Relaxed surfaces of VC (Fm-3m)

Miller indices refer to the conventional cell with roughly a = 4.1 Å. A slab's termination, or an adsorbate's site, needn't be the most stable one. Unless it was free, the lattice is the bulk crystal's, which may come from another functional.

A (100) slab (4 C and 4 V atoms), relaxed in r2SCAN:
8
Lattice="2.9306 0 0 0 2.9306 0 0 0 20.7767" pbc="T T F"
C 1.465 1.465 7.247
V 0 0 7.412
C 0 0 9.319
V 1.465 1.465 9.406
V 0 0 11.37
C 1.465 1.465 11.458
V 1.465 1.465 13.364
C 0 0 13.529

A (100) slab with O added as an adsorbate (16 C, 1 O and 16 V atoms), relaxed in r2SCAN with the first 16 atoms held:
33
Lattice="5.8611 0 0 0 5.8611 0 0 0 20.7767" pbc="T T F"
C 1.465 1.465 5.997
C 4.396 1.465 5.997
C 1.465 4.396 5.997
C 4.396 4.396 5.997
V 0 0 6.162
V 2.931 0 6.162
V 0 2.931 6.162
V 2.931 2.931 6.162
C 0 0 8.069
C 2.931 0 8.069
C 0 2.931 8.069
C 2.931 2.931 8.069
V 1.465 1.465 8.156
V 4.396 1.465 8.156
V 1.465 4.396 8.156
V 4.396 4.396 8.156
V 0.05 0.05 10.128
V 2.881 0.05 10.128
V 0.05 2.881 10.128
V 2.881 2.881 10.128
C 1.465 1.465 10.201
C 4.396 1.465 10.213
C 1.465 4.396 10.213
C 4.396 4.396 10.194
V 4.396 1.465 12.124
V 1.465 4.396 12.124
V 4.396 4.396 12.084
C 2.943 2.943 12.276
C 5.849 2.943 12.276
C 2.943 5.849 12.276
C 5.849 5.849 12.276
V 1.465 1.465 12.736
O 1.465 1.465 14.311

A (100) slab with O added as an adsorbate (16 C, 1 O and 16 V atoms), relaxed in r2SCAN with the first 16 atoms held:
33
Lattice="5.8611 0 0 0 5.8611 0 0 0 20.7767" pbc="T T F"
C 1.465 1.465 5.997
C 4.396 1.465 5.997
C 1.465 4.396 5.997
C 4.396 4.396 5.997
V 0 0 6.162
V 2.931 0 6.162
V 0 2.931 6.162
V 2.931 2.931 6.162
C 0 0 8.069
C 2.931 0 8.069
C 0 2.931 8.069
C 2.931 2.931 8.069
V 1.465 1.465 8.156
V 4.396 1.465 8.156
V 1.465 4.396 8.156
V 4.396 4.396 8.156
V 0.035 0 10.115
V 2.901 0 10.134
V 0.028 2.931 10.134
V 2.91 2.931 10.094
C 1.461 1.467 10.214
C 4.399 1.463 10.19
C 1.461 4.394 10.214
C 4.399 4.398 10.19
V 4.355 1.487 12.083
V 4.355 4.375 12.083
C 2.969 0 12.191
V 1.489 1.517 12.155
V 1.489 4.344 12.155
C 2.909 2.931 12.294
C 5.85 2.931 12.341
C 5.77 0 12.533
O 0.807 0 13.486

A (100) slab (16 C and 16 V atoms), relaxed in r2SCAN with the first 16 atoms held:
32
Lattice="5.8611 0 0 0 5.8611 0 0 0 20.7767" pbc="T T F"
C 1.465 1.465 5.997
C 4.396 1.465 5.997
C 1.465 4.396 5.997
C 4.396 4.396 5.997
V 0 0 6.162
V 2.931 0 6.162
V 0 2.931 6.162
V 2.931 2.931 6.162
C 0 0 8.069
C 2.931 0 8.069
C 0 2.931 8.069
C 2.931 2.931 8.069
V 1.465 1.465 8.156
V 4.396 1.465 8.156
V 1.465 4.396 8.156
V 4.396 4.396 8.156
V 0.003 0.003 10.121
V 2.928 0.003 10.121
V 0.003 2.928 10.121
V 2.928 2.928 10.121
C 1.465 1.465 10.207
C 4.396 1.465 10.207
C 1.465 4.396 10.207
C 4.396 4.396 10.207
V 1.465 1.465 12.115
V 4.396 1.465 12.114
V 1.465 4.396 12.114
V 4.396 4.396 12.113
C 0 0 12.279
C 2.931 0 12.279
C 0 2.931 12.279
C 2.931 2.931 12.279

A (100) slab (16 C and 16 V atoms), relaxed in HSE06+D4 with the first 16 atoms held:
32
Lattice="5.8611 0 0 0 5.8611 0 0 0 20.7767" pbc="T T F"
C 1.465 1.465 5.997
C 4.396 1.465 5.997
C 1.465 4.396 5.997
C 4.396 4.396 5.997
V 0 0 6.162
V 2.931 0 6.162
V 0 2.931 6.162
V 2.931 2.931 6.162
C 0 0 8.069
C 2.931 0 8.069
C 0 2.931 8.069
C 2.931 2.931 8.069
V 1.465 1.465 8.156
V 4.396 1.465 8.156
V 1.465 4.396 8.156
V 4.396 4.396 8.156
V 0 0 10.072
V 2.931 0 10.072
V 0 2.931 10.072
V 2.931 2.931 10.072
C 1.465 1.465 10.171
C 4.396 1.465 10.171
C 1.465 4.396 10.171
C 4.396 4.396 10.171
V 1.465 1.465 12.037
V 4.396 1.465 12.037
V 1.465 4.396 12.037
V 4.396 4.396 12.037
C 0 0 12.198
C 2.931 0 12.198
C 0 2.931 12.198
C 2.931 2.931 12.198

A (100) slab with O added as an adsorbate (16 C, 1 O and 16 V atoms), relaxed in HSE06+D4 with the first 16 atoms held:
33
Lattice="5.8611 0 0 0 5.8611 0 0 0 20.7767" pbc="T T F"
C 1.465 1.465 5.997
C 4.396 1.465 5.997
C 1.465 4.396 5.997
C 4.396 4.396 5.997
V 0 0 6.162
V 2.931 0 6.162
V 0 2.931 6.162
V 2.931 2.931 6.162
C 0 0 8.069
C 2.931 0 8.069
C 0 2.931 8.069
C 2.931 2.931 8.069
V 1.465 1.465 8.156
V 4.396 1.465 8.156
V 1.465 4.396 8.156
V 4.396 4.396 8.156
V 0.076 0.076 10.085
V 2.855 0.076 10.085
V 0.076 2.855 10.085
V 2.855 2.855 10.085
C 4.396 4.396 10.147
C 1.465 1.465 10.188
C 4.396 1.465 10.167
C 1.465 4.396 10.167
V 4.396 1.465 12.046
V 1.465 4.396 12.046
V 4.396 4.396 11.989
C 2.944 2.944 12.187
C 5.848 2.944 12.187
C 2.944 5.848 12.187
C 5.848 5.848 12.187
V 1.465 1.465 12.628
O 1.465 1.465 14.186
